Relaxed structures: Pm-3m ScAl3(100) on P212121 GeF2(011)

5 cells of ScAl3(100) on 2 of GeF2(011), with [02-1] along [100]; the film is strained by +3.5% and −3.3% in the plane and +0.1% along its normal. The learned potential PET-MAD placed the film on the substrate, for up to three pairs of terminations. DFT then relaxed up to 6 Å on each side of the interface, with the rest of the substrate held and the rest of the film rigid, and the same atoms of each slab alone.

The interface (45 Al, 80 F, 40 Ge and 15 Sc atoms), relaxed in r2SCAN+rVV10:
180
Lattice="8.8204 0 0 0 9.4416 0 0 0 46.08" pbc="T T F"
F 0.352 3.98 6.691
F 4.762 3.98 6.691
Ge 1.312 5.535 6.655
Ge 5.723 5.535 6.655
F 1.909 8.499 6.863
F 6.319 8.499 6.863
F 0.213 1.136 7.188
F 4.623 1.136 7.188
Ge 3.218 2.316 7.553
Ge 7.628 2.316 7.553
F 4.376 6.393 7.579
F 8.786 6.393 7.579
Ge 1.007 8.966 8.312
Ge 5.417 8.966 8.312
F 2.07 5.08 8.464
F 6.48 5.08 8.464
F 2.417 0.841 8.726
F 6.827 0.841 8.726
F 4.08 2.845 9.145
F 8.491 2.845 9.145
F 2.612 7.481 9.44
F 7.022 7.481 9.44
Ge 3.391 5.87 9.684
Ge 7.801 5.87 9.684
Ge 1.103 2.68 10.794
Ge 5.514 2.68 10.794
F 0.314 1.006 11.07
F 4.724 1.006 11.07
F 1.893 5.616 11.232
F 6.303 5.616 11.232
F 0.178 7.766 11.584
F 4.588 7.766 11.584
F 4.232 3.471 11.856
F 8.643 3.471 11.856
Ge 3.283 9.053 11.895
Ge 7.694 9.053 11.895
F 2.027 2.182 12.933
F 6.438 2.182 12.933
Ge 1.078 6.041 12.894
Ge 5.488 6.041 12.894
F 2.383 7.328 13.205
F 6.793 7.328 13.205
F 4.098 0.055 13.551
F 8.509 0.055 13.551
F 2.517 4.692 13.681
F 6.927 4.692 13.681
Ge 3.332 3.003 13.972
Ge 7.742 3.003 13.972
Ge 1.127 9.347 15.105
Ge 5.537 9.347 15.105
F 0.312 7.657 15.395
F 4.722 7.657 15.395
F 1.893 2.853 15.526
F 6.303 2.853 15.526
F 0.178 5.021 15.871
F 4.588 5.021 15.871
F 4.232 0.726 16.144
F 8.643 0.726 16.144
Ge 3.283 6.309 16.182
Ge 7.694 6.309 16.182
Ge 1.078 3.296 17.181
Ge 5.488 3.296 17.181
F 2.027 8.879 17.22
F 6.438 8.879 17.22
F 2.383 4.584 17.492
F 6.793 4.584 17.492
F 4.098 6.752 17.838
F 8.509 6.752 17.838
F 2.517 1.948 17.968
F 6.927 1.948 17.968
Ge 3.332 0.259 18.259
Ge 7.742 0.259 18.259
Ge 1.127 6.602 19.392
Ge 5.537 6.602 19.392
F 0.312 4.913 19.683
F 4.722 4.913 19.683
F 1.893 0.109 19.813
F 6.303 0.109 19.813
F 0.178 2.277 20.158
F 4.588 2.277 20.158
F 4.232 7.424 20.431
F 8.643 7.424 20.431
Ge 3.283 3.565 20.469
Ge 7.694 3.565 20.469
Ge 1.078 0.552 21.469
Ge 5.488 0.552 21.469
F 2.027 6.135 21.507
F 6.438 6.135 21.507
F 2.366 1.842 21.757
F 6.768 1.814 21.827
F 8.473 4.009 22.093
F 4.182 3.964 22.184
F 6.853 8.615 22.285
F 2.508 8.692 22.266
Ge 7.75 6.97 22.472
Ge 3.2 6.981 22.665
Ge 5.466 3.61 23.696
Ge 1.233 3.721 23.774
F 0.266 2.203 24.037
F 1.805 6.882 23.986
F 6.401 6.568 24.098
F 4.217 2.361 24.28
F 8.784 4.887 24.635
F 4.513 4.847 24.837
F 5.38 0.246 25.133
Ge 5.191 6.596 25.547
Ge 0.333 6.7 25.488
Ge 3.713 0.738 25.634
Ge 7.753 0.882 25.6
F 7.013 2.482 25.793
F 1.838 3.312 25.775
F 1.693 5.904 26.327
F 0.293 1.223 27.145
F 4.252 2.013 27.108
Ge 6.933 5.593 27.217
F 1.468 8.299 27.339
F 6.745 0.421 27.372
F 4.194 8.912 27.384
Ge 1.691 3.695 27.604
F 3.761 6.333 27.905
Al 0.697 1.7 28.84
Al 3.544 2.512 28.774
Al 8.588 4.564 28.921
Al 6.062 3.722 29.001
Al 2.537 5.542 29.013
Al 1.52 8.26 29.04
Al 6.856 0.702 29.096
Al 5.21 6.302 29.076
Al 7.685 7.224 29.055
Al 4.243 9.134 29.108
Sc 2.464 0.725 30.992
Al 5.117 1.655 30.956
Sc 7.766 2.592 31.02
Al 1.599 3.542 31.024
Al 3.375 7.31 31.025
Al 8.647 9.209 30.951
Sc 4.252 4.452 31.095
Al 6.892 5.418 31.083
Sc 0.729 6.377 31.061
Sc 6.006 8.255 31.096
Al 6.882 0.717 33.064
Al 0.707 1.637 33.051
Al 3.359 2.585 33.068
Al 6.01 3.523 33.083
Al 8.649 4.475 33.066
Al 2.479 5.424 33.084
Al 5.133 6.356 33.085
Al 7.788 7.323 33.084
Al 1.601 8.261 33.055
Al 4.234 9.216 33.052
Sc 2.478 0.7 35.111
Al 5.125 1.645 35.117
Sc 7.771 2.588 35.111
Al 1.597 3.533 35.117
Sc 4.242 4.477 35.111
Al 6.889 5.422 35.117
Sc 0.714 6.365 35.111
Al 3.361 7.31 35.117
Sc 6.007 8.253 35.111
Al 8.653 9.198 35.117
Al 6.889 0.697 37.184
Al 0.713 1.638 37.182
Al 3.361 2.585 37.184
Al 6.005 3.526 37.182
Al 8.653 4.473 37.184
Al 2.477 5.414 37.182
Al 5.125 6.362 37.184
Al 7.769 7.303 37.182
Al 1.597 8.25 37.184
Al 4.241 9.191 37.182
Sc 2.477 0.698 39.196
Al 5.124 1.641 39.212
Sc 7.769 2.587 39.196
Al 1.596 3.53 39.212
Sc 4.241 4.475 39.196
Al 6.888 5.418 39.212
Sc 0.713 6.363 39.196
Al 3.36 7.306 39.212
Sc 6.005 8.252 39.196
Al 8.652 9.195 39.212

The strained slab of Pm-3m ScAl3(100) alone (45 Al and 15 Sc atoms), relaxed in r2SCAN+rVV10:
60
Lattice="8.8204 0 0 0 9.4416 0 0 0 24" pbc="T T F"
Al 7.089 0.727 6.877
Al 0.914 1.675 6.863
Al 3.562 2.615 6.877
Al 6.207 3.565 6.863
Al 0.034 4.502 6.879
Al 2.678 5.45 6.862
Al 5.326 6.39 6.877
Al 7.97 7.34 6.863
Al 1.797 8.279 6.876
Al 4.442 9.228 6.861
Al 5.324 1.671 8.911
Al 1.796 3.558 8.912
Al 7.088 5.447 8.911
Al 3.56 7.335 8.91
Al 0.032 9.224 8.91
Sc 2.678 0.725 8.98
Sc 7.969 2.615 8.981
Sc 4.441 4.502 8.98
Sc 0.914 6.389 8.98
Sc 6.205 8.281 8.98
Al 7.088 0.726 11
Al 0.915 1.67 11.002
Al 3.56 2.614 11.001
Al 6.207 3.559 11.002
Al 0.031 4.503 11.001
Al 2.68 5.447 11.003
Al 5.324 6.391 11
Al 7.971 7.335 11.002
Al 1.795 8.28 11
Al 4.443 9.223 11.003
Sc 2.679 0.725 13.038
Al 5.325 1.67 13.043
Sc 7.971 2.614 13.038
Al 1.797 3.558 13.043
Sc 4.443 4.502 13.038
Al 7.089 5.447 13.043
Sc 0.915 6.39 13.038
Al 3.561 7.335 13.043
Sc 6.207 8.279 13.038
Al 0.033 9.223 13.043
Al 7.089 0.722 15.111
Al 0.913 1.663 15.109
Al 3.561 2.61 15.111
Al 6.205 3.551 15.109
Al 0.033 4.499 15.111
Al 2.677 5.439 15.109
Al 5.325 6.387 15.111
Al 7.969 7.328 15.109
Al 1.797 8.275 15.111
Al 4.441 9.216 15.109
Sc 2.677 0.723 17.123
Al 5.324 1.667 17.139
Sc 7.97 2.612 17.123
Al 1.796 3.555 17.139
Sc 4.441 4.5 17.123
Al 7.088 5.443 17.139
Sc 0.913 6.388 17.123
Al 3.56 7.332 17.139
Sc 6.205 8.277 17.123
Al 0.032 9.22 17.139

The interface (45 Al, 80 F, 40 Ge and 15 Sc atoms), relaxed in r2SCAN+rVV10:
180
Lattice="8.8204 0 0 0 9.4416 0 0 0 46.08" pbc="T T F"
F 0.352 3.98 6.706
F 4.762 3.98 6.706
Ge 1.312 5.535 6.67
Ge 5.723 5.535 6.67
F 1.909 8.499 6.878
F 6.319 8.499 6.878
F 0.213 1.136 7.203
F 4.623 1.136 7.203
Ge 3.218 2.316 7.568
Ge 7.628 2.316 7.568
F 4.376 6.393 7.594
F 8.786 6.393 7.594
Ge 1.007 8.966 8.327
Ge 5.417 8.966 8.327
F 2.07 5.08 8.479
F 6.48 5.08 8.479
F 2.417 0.841 8.741
F 6.827 0.841 8.741
F 4.08 2.845 9.16
F 8.491 2.845 9.16
F 2.612 7.481 9.454
F 7.022 7.481 9.454
Ge 3.391 5.87 9.699
Ge 7.801 5.87 9.699
Ge 1.103 2.68 10.809
Ge 5.514 2.68 10.809
F 0.314 1.006 11.085
F 4.724 1.006 11.085
F 1.893 5.616 11.248
F 6.303 5.616 11.248
F 0.178 7.766 11.599
F 4.588 7.766 11.599
F 4.232 3.471 11.871
F 8.643 3.471 11.871
Ge 3.283 9.053 11.91
Ge 7.694 9.053 11.91
F 2.027 2.182 12.948
F 6.438 2.182 12.948
Ge 1.078 6.041 12.909
Ge 5.488 6.041 12.909
F 2.383 7.328 13.22
F 6.793 7.328 13.22
F 4.098 0.055 13.566
F 8.509 0.055 13.566
F 2.517 4.692 13.696
F 6.927 4.692 13.696
Ge 3.332 3.003 13.987
Ge 7.742 3.003 13.987
Ge 1.127 9.347 15.12
Ge 5.537 9.347 15.12
F 0.312 7.657 15.41
F 4.722 7.657 15.41
F 1.893 2.853 15.541
F 6.303 2.853 15.541
F 0.178 5.021 15.886
F 4.588 5.021 15.886
F 4.232 0.726 16.159
F 8.643 0.726 16.159
Ge 3.283 6.309 16.197
Ge 7.694 6.309 16.197
Ge 1.078 3.296 17.197
Ge 5.488 3.296 17.197
F 2.027 8.879 17.235
F 6.438 8.879 17.235
F 2.383 4.584 17.507
F 6.793 4.584 17.507
F 4.098 6.752 17.853
F 8.509 6.752 17.853
F 2.517 1.948 17.983
F 6.927 1.948 17.983
Ge 3.332 0.259 18.274
Ge 7.742 0.259 18.274
Ge 1.127 6.602 19.407
Ge 5.537 6.602 19.407
F 0.312 4.913 19.697
F 4.722 4.913 19.697
F 1.893 0.109 19.828
F 6.303 0.109 19.828
F 0.178 2.277 20.173
F 4.588 2.277 20.173
F 4.232 7.424 20.446
F 8.643 7.424 20.446
Ge 3.283 3.565 20.484
Ge 7.694 3.565 20.484
Ge 1.078 0.552 21.484
Ge 5.488 0.552 21.484
F 2.027 6.135 21.522
F 6.438 6.135 21.522
F 6.792 1.794 21.825
F 2.39 1.764 21.854
F 8.6 3.935 22.094
F 3.999 4.054 22.074
F 2.55 8.579 22.264
F 6.891 8.608 22.261
Ge 3.386 6.927 22.465
Ge 7.76 6.98 22.514
Ge 1.113 3.782 23.715
Ge 5.899 3.814 23.932
F 0.262 2.225 24.168
F 4.479 2.449 24.289
F 6.444 6.834 24.344
F 2.049 6.908 24.449
F 4.994 9.391 24.386
F 8.686 4.851 24.451
Ge 3.489 0.862 24.751
F 0.112 8.705 24.868
F 4.735 5.032 24.982
F 6.615 3.323 25.493
Ge 5.021 6.862 25.549
Ge 7.856 0.675 25.736
Ge 0.767 7.029 25.78
F 4.084 0.938 26.616
Ge 2.24 3.325 26.766
F 1.901 8.233 26.8
F 0.563 0.921 26.906
F 0.463 4.01 26.95
F 6.229 6.281 26.928
F 2.885 5.207 26.999
F 7.322 8.598 26.978
Ge 6.58 2.685 27.85
Sc 4.589 1.219 28.572
Sc 1.387 9.245 28.605
Sc 6.712 7.43 28.658
Sc 8.652 3.851 28.899
Sc 3.097 5.433 29.01
Al 7.503 0.863 29.325
Al 5.789 4.525 29.293
Al 0.525 6.563 29.325
Al 3.993 8.1 29.276
Al 2.308 2.653 29.375
Al 3.124 0.674 31.07
Al 0.479 1.744 31.098
Al 6.638 2.672 31.078
Al 4.051 3.588 31.141
Al 7.568 5.55 31.096
Al 4.923 6.419 31.121
Al 8.444 8.393 31.056
Al 5.746 9.241 31.061
Al 1.389 4.607 31.18
Al 2.249 7.391 31.157
Al 7.542 0.787 33.155
Sc 4.896 1.716 33.196
Al 2.257 2.673 33.172
Sc 8.435 3.629 33.194
Al 5.792 4.569 33.207
Sc 3.144 5.503 33.216
Al 0.495 6.46 33.2
Sc 6.671 7.403 33.182
Al 4.023 8.338 33.185
Sc 1.37 9.297 33.196
Al 3.143 0.791 35.243
Al 0.493 1.732 35.244
Al 6.671 2.679 35.243
Al 4.021 3.62 35.244
Al 1.379 4.568 35.243
Al 7.549 5.508 35.244
Al 4.907 6.456 35.243
Al 2.257 7.396 35.244
Al 8.435 8.344 35.243
Al 5.785 9.285 35.244
Al 7.551 0.788 37.332
Sc 4.903 1.732 37.27
Al 2.259 2.676 37.332
Sc 8.431 3.621 37.27
Al 5.787 4.565 37.332
Sc 3.139 5.509 37.27
Al 0.494 6.453 37.332
Sc 6.667 7.397 37.27
Al 4.023 8.341 37.332
Sc 1.375 9.286 37.27
Al 3.141 0.791 39.383
Al 0.493 1.734 39.371
Al 6.669 2.679 39.383
Al 4.021 3.622 39.371
Al 1.377 4.568 39.383
Al 7.55 5.511 39.371
Al 4.905 6.456 39.383
Al 2.257 7.399 39.371
Al 8.433 8.345 39.383
Al 5.786 9.287 39.371

The strained slab of Pm-3m ScAl3(100) alone (45 Al and 15 Sc atoms), relaxed in r2SCAN+rVV10:
60
Lattice="8.8204 0 0 0 9.4416 0 0 0 24" pbc="T T F"
Sc 4.944 1.719 6.823
Sc 8.472 3.607 6.823
Sc 3.18 5.496 6.823
Sc 6.708 7.384 6.823
Sc 1.416 9.273 6.823
Al 7.59 0.775 6.927
Al 2.297 2.663 6.927
Al 5.826 4.552 6.927
Al 0.533 6.44 6.927
Al 4.062 8.329 6.927
Al 3.18 0.775 8.88
Al 0.533 1.719 8.87
Al 6.708 2.663 8.88
Al 4.062 3.607 8.87
Al 1.416 4.552 8.88
Al 7.59 5.495 8.87
Al 4.944 6.44 8.88
Al 2.297 7.384 8.87
Al 8.472 8.328 8.88
Al 5.826 9.272 8.87
Sc 4.944 1.718 10.942
Sc 8.472 3.607 10.942
Sc 3.18 5.495 10.942
Sc 6.708 7.383 10.942
Sc 1.416 9.272 10.942
Al 7.59 0.774 10.956
Al 2.297 2.662 10.956
Al 5.825 4.551 10.956
Al 0.533 6.439 10.956
Al 4.061 8.327 10.956
Al 3.181 0.776 12.999
Al 0.531 1.716 13
Al 6.709 2.664 12.999
Al 4.059 3.605 13
Al 1.417 4.553 12.999
Al 7.587 5.493 13
Al 4.945 6.441 12.999
Al 2.295 7.381 13
Al 8.473 8.329 12.999
Al 5.823 9.27 13
Sc 4.941 1.717 15.026
Sc 8.47 3.606 15.026
Sc 3.177 5.494 15.026
Sc 6.705 7.382 15.026
Sc 1.413 9.271 15.026
Al 7.589 0.773 15.088
Al 2.297 2.661 15.088
Al 5.825 4.55 15.088
Al 0.533 6.438 15.088
Al 4.061 8.326 15.088
Al 3.179 0.776 17.139
Al 0.531 1.719 17.127
Al 6.707 2.664 17.139
Al 4.06 3.607 17.127
Al 1.415 4.553 17.139
Al 7.588 5.495 17.127
Al 4.943 6.441 17.139
Al 2.296 7.384 17.127
Al 8.471 8.329 17.139
Al 5.824 9.272 17.127
